Relaxed crystal structures

NiNb2O6 (P42/mnm), relaxed in r2SCAN+U+rVV10:
{"group": "P4_2/mnm", "cell": {"a": 4.717, "c": 9.089}, "sites": [["Ni", "2a", 0, 0, 0], ["Nb", "4e", 0, 0, 0.3316], ["O", "4f", 0.3089, 0.3089, 0], ["O", "8j", 0.2977, 0.2977, 0.3267]]}

NiMoO4 (P2/c), relaxed in r2SCAN+U+rVV10:
{"group": "P2/c", "cell": {"a": 4.854, "b": 6.069, "c": 4.81, "beta": 101.55}, "sites": [["Mo", "2e", 0, 0.1989, 0.25], ["Ni", "2f", 0.5, 0.8419, 0.25], ["O", "4g", 0.2341, 0.3609, 0.484], ["O", "4g", 0.7609, 0.0847, 0.4836]]}

NiV2O6 (C2/c), relaxed in r2SCAN+U+rVV10:
{"group": "C2/c", "cell": {"a": 14.39, "b": 5.682, "c": 5.192, "beta": 91.66}, "sites": [["Ni", "4e", 0, 0.1382, 0.25], ["V", "8f", 0.1275, 0.6551, 0.2586], ["O", "8f", 0.0772, 0.8823, 0.0859], ["O", "8f", 0.0885, 0.3899, 0.0879], ["O", "8f", 0.2366, 0.6637, 0.2459]]}

NiMo2O7 (P-3), relaxed in r2SCAN+U+rVV10:
{"group": "P-3", "cell": {"a": 5.024, "c": 11.394}, "sites": [["Ni", "2d", "1/3", "2/3", 0], ["Mo", "2c", 0, 0, 0.1746], ["Mo", "2d", "2/3", "1/3", 0.3535], ["O", "6g", 0.3154, -0.001, 0.0973], ["O", "6g", 0.3133, 0.2843, 0.2951], ["O", "2d", "2/3", "1/3", 0.5023]]}

NiMo2O7 (P-1), relaxed in r2SCAN+U+rVV10:
{"group": "P-1", "cell": {"a": 4.669, "b": 10.411, "c": 4.997, "alpha": 101.79, "beta": 87.29, "gamma": 92.62}, "sites": [["Ni", "2i", -0.008, 0.0792, 0.284], ["Mo", "2i", 0.5406, 0.1801, 0.8502], ["Mo", "2i", 0.416, 0.3577, 0.44], ["O", "2i", 0.2376, 0.0745, 0.9353], ["O", "2i", 0.7516, 0.0625, 0.6272], ["O", "2i", 0.2381, 0.2128, 0.5358], ["O", "2i", 0.7219, 0.2077, 0.1679], ["O", "2i", 0.2928, 0.3364, 1.1067], ["O", "2i", 0.6865, 0.3228, 0.7031], ["O", "2i", 0.7373, 0.4965, 0.3728]]}

NiMo2O7 (P-1), relaxed in r2SCAN+U+rVV10:
{"group": "P-1", "cell": {"a": 9.372, "b": 7.453, "c": 6.964, "alpha": 90.15, "beta": 81.09, "gamma": 90.16}, "sites": [["Ni", "2i", 0.0299, 0.6243, 0.1645], ["Ni", "2i", 0.2683, 0.873, 0.9616], ["Mo", "2i", 0.0188, 0.125, 0.1987], ["Mo", "2i", 0.2851, 0.3748, 0.9298], ["Mo", "2i", 0.3625, 0.1217, 0.3021], ["Mo", "2i", 0.311, 0.6243, 0.3364], ["O", "2i", 0.0474, 0.3597, 0.1028], ["O", "2i", 0.0535, 0.8882, 0.1005], ["O", "2i", 0.248, 0.6098, 0.0235], ["O", "2i", 0.2569, 0.1364, 0.0251], ["O", "2i", 0.3258, 0.8715, 0.2472], ["O", "2i", 0.3261, 0.3759, 0.2461], ["O", "2i", 0.8357, 0.1208, 0.2823], ["O", "2i", 0.8144, 0.63, 0.2601], ["O", "2i", 0.1196, 0.1241, 0.3895], ["O", "2i", 0.1236, 0.6235, 0.4048], ["O", "2i", 0.3827, 0.1252, 0.5368], ["O", "2i", 0.3775, 0.6245, 0.5459], ["O", "2i", 0.5354, 0.126, 0.1732], ["O", "2i", 0.533, 0.6234, 0.1677]]}

NiMo2O7 (P-1), relaxed in r2SCAN+U+rVV10:
{"group": "P-1", "cell": {"a": 6.33, "b": 7.434, "c": 12.625, "alpha": 88.13, "beta": 72.59, "gamma": 105.74}, "sites": [["Ni", "2i", 0.7428, 0.4361, 0.0952], ["Ni", "2i", 0.1252, 0.7751, 0.0996], ["Mo", "2i", 0.6969, 0.9239, 0.1274], ["Mo", "2i", 0.1401, 0.2801, 0.126], ["Mo", "2i", 0.3458, 0.3031, 0.3812], ["Mo", "2i", 0.2041, 0.7734, 0.3696], ["O", "2i", 0.0711, 0.0238, 0.0994], ["O", "2i", 0.0919, 0.5055, 0.0822], ["O", "2i", 0.8065, 0.1885, 0.0812], ["O", "2i", 0.791, 0.7126, 0.0952], ["O", "2i", 0.5682, 0.8977, 0.2727], ["O", "2i", 0.0829, 0.2704, 0.268], ["O", "2i", 0.4568, 0.8691, 0.0839], ["O", "2i", 0.4373, 0.3473, 0.0752], ["O", "2i", 0.5796, 0.372, 0.2576], ["O", "2i", 0.0681, 0.747, 0.2693], ["O", "2i", 0.298, 0.565, 0.3682], ["O", "2i", 0.2582, 0.0435, 0.3784], ["O", "2i", 0.4768, 0.3135, 0.4795], ["O", "2i", -0.0159, 0.7234, 0.499]]}

Ni2Mo3O11 (P-1), relaxed in r2SCAN+U+rVV10:
{"group": "P-1", "cell": {"a": 4.624, "b": 5.724, "c": 14.822, "alpha": 97, "beta": 91.56, "gamma": 90.63}, "sites": [["Ni", "2i", 0.0017, 0.8654, 0.0814], ["Ni", "2i", 0.0073, 0.2343, 0.2459], ["Mo", "2i", 0.5128, 0.3416, 0.0824], ["Mo", "2i", 0.5, 0.7804, 0.2457], ["Mo", "2i", 0.5404, 0.4625, 0.398], ["O", "2i", 0.7569, 0.1303, 0.0308], ["O", "2i", 0.7197, 0.6127, 0.0229], ["O", "2i", 0.2458, 0.1704, 0.1316], ["O", "2i", 0.2834, 0.6596, 0.1433], ["O", "2i", 0.7725, 0.9418, 0.1947], ["O", "2i", 0.7257, 0.4509, 0.1872], ["O", "2i", 0.2747, 0.9965, 0.2939], ["O", "2i", 0.2729, 0.4934, 0.3075], ["O", "2i", 0.7816, 0.2467, 0.3626], ["O", "2i", 0.7131, 0.727, 0.3533], ["O", "2i", 0.3113, 0.3567, 0.4848]]}

Ni5Mo7O26 (P2), relaxed in r2SCAN+U+rVV10:
{"group": "P2", "cell": {"a": 4.593, "b": 5.713, "c": 17.198, "beta": 96.72}, "sites": [["Ni", "1a", 0, 0, 0], ["Ni", "2e", 0.051, 0.6783, 0.1407], ["Ni", "2e", 0.1105, 0.9955, 0.2849], ["Mo", "1c", 0.5, 0.5221, 0], ["Mo", "2e", 0.28, 0.1862, 0.5811], ["Mo", "2e", 0.4049, 0.5382, 0.7187], ["Mo", "2e", 0.4427, 0.1502, 0.858], ["O", "1b", 0, 0.2986, 0.5], ["O", "1d", 0.5, 0.0874, 0.5], ["O", "2e", 0.0905, 0.957, 0.615], ["O", "2e", 0.1426, 0.4534, 0.6295], ["O", "2e", 0.1498, 0.72, 0.762], ["O", "2e", 0.1935, 0.2274, 0.7682], ["O", "2e", 0.2077, 0.9576, 0.9033], ["O", "2e", 0.2455, 0.4435, 0.9096], ["O", "2e", 0.2589, 0.7148, 0.0438], ["O", "2e", 0.2987, 0.2312, 0.052], ["O", "2e", 0.3101, 0.9619, 0.1855], ["O", "2e", 0.3461, 0.4469, 0.1938], ["O", "2e", 0.3808, 0.7348, 0.3252], ["O", "2e", 0.406, 0.2321, 0.3416]]}

Ni5Mo7O26 (P2), relaxed in r2SCANh:
{"group": "P2", "cell": {"a": 4.594, "b": 5.702, "c": 17.078, "beta": 93.58}, "sites": [["Ni", "1a", 0, 0, 0], ["Ni", "2e", 0.018, 0.6803, 0.1416], ["Ni", "2e", 0.0534, 0.9976, 0.2855], ["Mo", "1c", 0.5, 0.5239, 0], ["Mo", "2e", 0.3616, 0.204, 0.5808], ["Mo", "2e", 0.4668, 0.1495, 0.8585], ["Mo", "2e", 0.4731, 0.5314, 0.7184], ["O", "2e", 0.1801, 0.9707, 0.618], ["O", "2e", 0.1937, 0.7095, 0.7586], ["O", "2e", 0.2125, 0.4656, 0.6175], ["O", "2e", 0.2266, 0.9543, 0.9032], ["O", "2e", 0.2352, 0.2282, 0.7701], ["O", "2e", 0.2498, 0.7139, 0.044], ["O", "2e", 0.265, 0.1887, 0.474], ["O", "2e", 0.2645, 0.4443, 0.91], ["O", "2e", 0.2749, 0.9672, 0.1855], ["O", "2e", 0.2907, 0.2298, 0.0521], ["O", "2e", 0.3089, 0.4581, 0.1929], ["O", "2e", 0.3185, 0.7363, 0.3247], ["O", "2e", 0.3489, 0.2414, 0.3329]]}

Ni2Mo3O11 (P-1), relaxed in r2SCANh:
{"group": "P-1", "cell": {"a": 4.627, "b": 5.738, "c": 14.803, "alpha": 96.93, "beta": 91.38, "gamma": 90.32}, "sites": [["Ni", "2i", 0.0001, 0.8638, 0.0809], ["Ni", "2i", 0.0016, 0.2313, 0.2451], ["Mo", "2i", 0.5084, 0.3392, 0.082], ["Mo", "2i", 0.4982, 0.7786, 0.2444], ["Mo", "2i", 0.531, 0.4601, 0.3971], ["O", "2i", 0.7561, 0.1312, 0.0308], ["O", "2i", 0.7186, 0.6128, 0.0226], ["O", "2i", 0.2436, 0.1694, 0.131], ["O", "2i", 0.2814, 0.6585, 0.1428], ["O", "2i", 0.7692, 0.9394, 0.1939], ["O", "2i", 0.7204, 0.448, 0.1863], ["O", "2i", 0.2697, 0.9918, 0.2914], ["O", "2i", 0.2652, 0.4875, 0.3076], ["O", "2i", 0.7735, 0.2471, 0.3612], ["O", "2i", 0.7026, 0.7235, 0.3519], ["O", "2i", 0.3167, 0.3554, 0.486]]}

Ni3Mo4O15 (P-1), relaxed in r2SCAN+U+rVV10:
{"group": "P-1", "cell": {"a": 4.629, "b": 5.685, "c": 19.6, "alpha": 95.18, "beta": 91.58, "gamma": 92.86}, "sites": [["Ni", "2i", 0.0115, 0.1845, 0.0608], ["Ni", "2i", 0.0141, 0.9188, 0.1874], ["Ni", "2i", 0.0425, 0.2782, 0.3121], ["Mo", "2i", 0.4792, 0.7109, 0.0626], ["Mo", "2i", 0.5499, 0.3891, 0.1866], ["Mo", "2i", 0.5006, 0.8165, 0.3101], ["Mo", "2i", 0.6162, 0.5185, 0.4292], ["O", "2i", 0.7596, 0.884, 0.0245], ["O", "2i", 0.7273, 0.3973, 0.0156], ["O", "2i", 0.2518, 0.923, 0.1013], ["O", "2i", 0.2969, 0.4336, 0.1066], ["O", "2i", 0.7747, 0.1767, 0.1472], ["O", "2i", 0.7305, 0.6671, 0.1426], ["O", "2i", 0.2667, 0.2195, 0.2245], ["O", "2i", 0.2972, 0.7099, 0.2326], ["O", "2i", 0.7943, 0.9829, 0.2738], ["O", "2i", 0.7546, 0.4942, 0.265], ["O", "2i", 0.2994, 1.0343, 0.3479], ["O", "2i", 0.3227, 0.5392, 0.3569], ["O", "2i", 0.8079, 0.2847, 0.3976], ["O", "2i", 0.7628, 0.7784, 0.3947], ["O", "2i", 0.7251, 0.5925, 0.5208]]}
